Relaxed structures: La2Br4ICl

Shear strain was applied to La2Br4ICl between [010] and [100]. The strain is the decrease of the right angle between them, in hundredths of a radian. Indices refer to the conventional cell of the ordered crystal (Amm2). Only the atoms relaxed in the strained cells.

La2Br4ICl (Amm2), relaxed in r2SCAN (our DFT code):
{"group": "Amm2", "cell": {"a": 9.354, "b": 4.275, "c": 13.532}, "sites": [["Br", "4c", 0.1856, 0, 0.1477], ["Br", "4c", 0.3171, 0, 0.845], ["Cl", "2b", 0.5, 0, 0.6008], ["I", "2a", 0, 0, 0.4255], ["La", "2a", 0, 0, 0.7513], ["La", "2b", 0.5, 0, 0.237]]}

La2Br4ICl (Amm2), relaxed in MS1 (VASP):
{"group": "Amm2", "cell": {"a": 9.405, "b": 4.267, "c": 14.352}, "sites": [["Br", "4c", 0.1832, 0, 0.153], ["Br", "4c", 0.3183, 0, 0.8391], ["Cl", "2b", 0.5, 0, 0.6086], ["I", "2a", 0, 0, 0.4176], ["La", "2a", 0, 0, 0.7535], ["La", "2b", 0.5, 0, 0.2363]]}

La2Br4ICl (Amm2), +1.2% shear strain between [010] and [100], relaxed in r2SCAN (our DFT code):
{"group": "C2", "cell": {"a": 4.276, "b": 13.499, "c": 9.356, "beta": 90.69}, "sites": [["Br", "4c", 0.0008, 0.8525, 0.6857], ["Br", "4c", 0.0011, 0.1547, 0.8171], ["Cl", "2a", 0, 0.3995, 0], ["I", "2b", 0, 0.5742, 0.5], ["La", "2a", 0, 0.763, 0], ["La", "2b", 0, 0.2488, 0.5]]}

La2Br4ICl (Amm2), +1.2% shear strain between [010] and [100], relaxed in PBEsol (our DFT code):
{"group": "C2", "cell": {"a": 4.211, "b": 13.364, "c": 9.168, "beta": 90.69}, "sites": [["Br", "4c", 0.0006, 0.1547, 0.8158], ["Br", "4c", 0.0011, 0.8529, 0.6861], ["Cl", "2a", 0, 0.3995, 0], ["I", "2b", 0, 0.5735, 0.5], ["La", "2a", 0, 0.7629, 0], ["La", "2b", 0, 0.2487, 0.5]]}

La2Br4ICl (Amm2), +1.2% shear strain between [010] and [100], relaxed in MS1 (VASP):
{"group": "C2", "cell": {"a": 4.267, "b": 14.351, "c": 9.406, "beta": 90.69}, "sites": [["Br", "4c", 0.0002, 0.847, 0.6832], ["Br", "4c", 0.0013, 0.1609, 0.8183], ["Cl", "2a", 0, 0.3915, 0], ["I", "2b", 0, 0.5824, 0.5], ["La", "2a", 0, 0.7638, 0], ["La", "2b", 0, 0.2465, 0.5]]}

La2Br4ICl (Amm2), +2.4% shear strain between [010] and [100], relaxed in r2SCAN (our DFT code):
{"group": "C2", "cell": {"a": 4.276, "b": 13.499, "c": 9.356, "beta": 91.38}, "sites": [["Br", "4c", 0.0017, 0.8524, 0.6857], ["Br", "4c", 0.0023, 0.1547, 0.8171], ["Cl", "2a", 0, 0.3997, 0], ["I", "2b", 0, 0.5741, 0.5], ["La", "2a", 0, 0.7632, 0], ["La", "2b", 0, 0.2487, 0.5]]}

La2Br4ICl (Amm2), +2.4% shear strain between [010] and [100], relaxed in PBEsol (our DFT code):
{"group": "C2", "cell": {"a": 4.211, "b": 13.364, "c": 9.168, "beta": 91.38}, "sites": [["Br", "4c", 0.0013, 0.1547, 0.8159], ["Br", "4c", 0.0022, 0.8529, 0.6861], ["Cl", "2a", 0, 0.3997, 0], ["I", "2b", 0, 0.5734, 0.5], ["La", "2a", 0, 0.7631, 0], ["La", "2b", 0, 0.2486, 0.5]]}

La2Br4ICl (Amm2), +2.4% shear strain between [010] and [100], relaxed in MS1 (VASP):
{"group": "C2", "cell": {"a": 4.267, "b": 14.351, "c": 9.407, "beta": 91.38}, "sites": [["Br", "4c", 0.0004, 0.847, 0.6832], ["Br", "4c", 0.0026, 0.1609, 0.8183], ["Cl", "2a", 0, 0.3916, 0], ["I", "2b", 0, 0.5823, 0.5], ["La", "2a", 0, 0.7639, 0], ["La", "2b", 0, 0.2464, 0.5]]}

La2Br4ICl (Amm2), +3.6% shear strain between [010] and [100], relaxed in r2SCAN (our DFT code):
{"group": "C2", "cell": {"a": 4.276, "b": 13.499, "c": 9.357, "beta": 92.06}, "sites": [["Br", "4c", 0.0025, 0.8524, 0.6856], ["Br", "4c", 0.0036, 0.1547, 0.8171], ["Cl", "2a", 0, 0.3999, 0], ["I", "2b", 0, 0.5739, 0.5], ["La", "2a", 0, 0.7635, 0], ["La", "2b", 0, 0.2484, 0.5]]}

La2Br4ICl (Amm2), +3.6% shear strain between [010] and [100], relaxed in PBEsol (our DFT code):
{"group": "C2", "cell": {"a": 4.212, "b": 13.364, "c": 9.169, "beta": 92.06}, "sites": [["Br", "4c", 0.002, 0.1547, 0.8159], ["Br", "4c", 0.0033, 0.8529, 0.686], ["Cl", "2a", 0, 0.3999, 0], ["I", "2b", 0, 0.5732, 0.5], ["La", "2a", 0, 0.7634, 0], ["La", "2b", 0, 0.2483, 0.5]]}

La2Br4ICl (Amm2), +3.6% shear strain between [010] and [100], relaxed in MS1 (VASP):
{"group": "C2", "cell": {"a": 4.268, "b": 14.351, "c": 9.407, "beta": 92.06}, "sites": [["Br", "4c", 0.0007, 0.8469, 0.6831], ["Br", "4c", 0.0039, 0.1609, 0.8183], ["Cl", "2a", 0, 0.3919, 0], ["I", "2b", 0, 0.582, 0.5], ["La", "2a", 0, 0.7642, 0], ["La", "2b", 0, 0.2461, 0.5]]}
